Relaxed structures: P42/mnm SnO2(100) on P21/c LaTaO4(100)

3 cells of SnO2(100) on 1 of LaTaO4(100), with [01-1] along [010]; the film is strained by −0.3% and −4.8% in the plane and +3.4% along its normal. The learned potential PET-MAD placed the film on the substrate, for up to three pairs of terminations. DFT then relaxed up to 6 Å on each side of the interface, with the rest of the substrate held and the rest of the film rigid, and the same atoms of each slab alone.

The interface (12 La, 96 O, 24 Sn and 12 Ta atoms), relaxed in r2SCAN+rVV10:
144
Lattice="5.5612 0 0 0 7.7989 0 0 0 56" pbc="T T F"
O 0.044 1.826 7.041
O 2.738 5.723 7.041
O 2.841 1.549 7.357
O 5.502 5.449 7.356
La 4.105 3.585 7.653
La 4.237 7.484 7.66
Ta 1.314 1.712 8.468
Ta 1.468 5.61 8.469
O 1.811 3.674 8.562
O 0.972 7.573 8.559
O 5.115 2.254 9.489
O 3.227 6.155 9.491
O 2.341 1.475 10.2
O 0.441 5.376 10.201
O 4.637 0.027 11.091
Ta 4.073 1.917 11.109
O 3.706 3.927 11.092
Ta 4.27 5.817 11.111
La 1.271 0.104 12.42
O 5.506 2.197 12.371
La 1.509 4.004 12.42
O 2.836 6.096 12.371
O 2.873 1.884 12.713
O 5.469 5.783 12.713
O 0.092 0.253 14.464
O 2.689 4.153 14.464
La 4.052 2.033 14.756
O 0.056 3.839 14.805
La 4.29 5.932 14.756
O 2.725 7.739 14.805
Ta 1.301 0.177 16.068
O 1.86 2.111 16.074
Ta 1.479 4.077 16.068
O 0.921 6.011 16.074
O 5.09 0.714 16.918
O 3.252 4.613 16.918
O 0.471 3.814 17.725
O 2.31 7.713 17.725
Ta 4.082 0.451 18.574
O 3.702 2.416 18.569
Ta 4.26 4.35 18.574
O 4.64 6.316 18.569
O 5.506 0.688 19.837
O 2.836 4.587 19.837
La 1.509 2.494 19.886
La 1.271 6.394 19.886
O 2.873 0.375 20.179
O 5.469 4.274 20.179
O 2.689 2.643 21.93
O 0.092 6.543 21.93
La 4.052 0.524 22.223
La 4.29 4.423 22.223
O 0.056 2.33 22.272
O 2.725 6.23 22.272
O 1.828 0.596 23.537
Ta 1.491 2.581 23.531
Ta 1.274 6.497 23.533
O 0.966 4.51 23.603
O 3.258 2.983 24.393
O 5.054 6.869 24.434
O 0.438 2.294 25.136
O 2.245 6.331 25.245
O 4.507 4.713 26.039
O 3.748 0.798 26.138
Ta 4.226 2.745 26.149
Ta 4.066 6.64 26.191
La 1.261 4.75 26.882
La 1.459 0.903 27.011
O 2.675 2.943 27.167
O 0.052 6.902 27.168
O 5.501 2.687 27.603
O 2.89 6.356 27.83
O 0.527 5.39 29.108
O 2.062 0.638 29.346
O 3.792 3.247 29.599
Sn 2.005 6.481 30.011
Sn 3.658 1.415 30.298
Sn 5.551 3.887 30.287
O 3.744 7.212 30.908
O 0.015 1.963 30.995
O 1.789 4.652 31.113
O 0.9 7.218 31.697
O 2.744 2.022 31.949
O 4.569 4.654 31.859
Sn 4.74 6.514 32.621
Sn 1 1.266 32.657
Sn 2.808 3.948 32.709
O 4.841 0.554 33.522
O 1.102 3.143 33.554
O 3.024 5.804 33.561
O 2.056 0.559 34.239
O 3.902 3.173 34.245
O 0.237 5.761 34.202
Sn 3.76 1.32 35.116
Sn 0.053 3.919 35.116
Sn 1.907 6.519 35.116
O 5.406 2.116 36.071
O 1.698 4.716 36.071
O 3.552 7.316 36.071
O 2.625 2.116 36.618
O 4.479 4.716 36.618
O 0.771 7.315 36.618
Sn 0.98 1.319 37.572
Sn 2.834 3.919 37.572
Sn 4.688 6.518 37.572
O 4.893 0.526 38.522
O 1.185 3.126 38.522
O 3.039 5.726 38.522
O 2.113 0.526 39.078
O 3.966 3.125 39.078
O 0.259 5.725 39.078
Sn 3.76 1.32 40.028
Sn 0.053 3.919 40.028
Sn 1.907 6.519 40.028
O 5.406 2.116 40.983
O 1.698 4.716 40.983
O 3.552 7.316 40.983
O 2.625 2.116 41.53
O 4.479 4.716 41.53
O 0.771 7.315 41.53
Sn 0.98 1.319 42.484
Sn 2.834 3.919 42.484
Sn 4.688 6.518 42.484
O 4.862 0.553 43.39
O 1.154 3.153 43.39
O 3.008 5.753 43.39
O 2.078 0.555 44.035
O 3.932 3.155 44.035
O 0.224 5.755 44.035
Sn 3.769 1.314 44.936
Sn 0.061 3.914 44.936
Sn 1.915 6.513 44.936
O 5.497 2.047 45.798
O 1.789 4.647 45.798
O 3.643 7.247 45.798
O 2.769 2.014 46.566
O 4.623 4.614 46.566
O 0.915 7.213 46.566
Sn 0.939 1.352 47.413
Sn 2.793 3.952 47.413
Sn 4.647 6.551 47.413
O 5.063 0.416 48.438
O 1.356 3.015 48.438
O 3.21 5.615 48.438

The strained slab of P42/mnm SnO2(100) alone (48 O and 24 Sn atoms), relaxed in r2SCAN+rVV10:
72
Lattice="5.5612 0 0 0 7.7989 0 0 0 33.6" pbc="T T F"
O 1.909 0.685 7.169
O 3.763 3.284 7.17
O 0.056 5.884 7.17
Sn 3.355 1.616 8.19
Sn 5.209 4.216 8.19
Sn 1.501 6.816 8.19
O 5.19 2.276 9.035
O 1.483 4.876 9.035
O 3.337 7.475 9.035
O 2.36 2.31 9.803
O 4.213 4.909 9.803
O 0.506 7.509 9.803
Sn 0.628 1.579 10.665
Sn 2.482 4.179 10.665
Sn 4.336 6.779 10.665
O 4.499 0.82 11.569
O 0.792 3.42 11.569
O 2.646 6.019 11.569
O 1.719 0.818 12.209
O 3.573 3.417 12.209
O 5.427 6.017 12.209
Sn 3.401 1.583 13.116
Sn 5.255 4.183 13.116
Sn 1.547 6.782 13.116
O 5.046 2.379 14.071
O 1.339 4.979 14.071
O 3.192 7.579 14.071
O 2.266 2.379 14.618
O 4.119 4.979 14.618
O 0.412 7.579 14.618
Sn 0.621 1.582 15.572
Sn 2.474 4.182 15.572
Sn 4.328 6.782 15.572
O 4.533 0.789 16.522
O 0.826 3.389 16.522
O 2.679 5.989 16.522
O 1.753 0.789 17.078
O 3.607 3.389 17.078
O 5.46 5.988 17.078
Sn 3.401 1.583 18.028
Sn 5.255 4.183 18.028
Sn 1.547 6.782 18.028
O 5.046 2.379 18.983
O 1.339 4.979 18.983
O 3.192 7.579 18.983
O 2.266 2.379 19.53
O 4.119 4.979 19.53
O 0.412 7.579 19.53
Sn 0.621 1.582 20.484
Sn 2.474 4.182 20.484
Sn 4.328 6.782 20.484
O 4.502 0.817 21.39
O 0.795 3.416 21.39
O 2.649 6.016 21.39
O 1.719 0.819 22.035
O 3.572 3.418 22.035
O 5.426 6.018 22.035
Sn 3.409 1.577 22.936
Sn 5.263 4.177 22.936
Sn 1.556 6.777 22.936
O 5.137 2.31 23.798
O 1.43 4.91 23.798
O 3.284 7.51 23.798
O 2.409 2.277 24.566
O 4.263 4.877 24.566
O 0.556 7.476 24.566
Sn 0.58 1.615 25.413
Sn 2.433 4.215 25.413
Sn 4.287 6.814 25.413
O 4.704 0.679 26.438
O 0.996 3.279 26.438
O 2.85 5.878 26.438
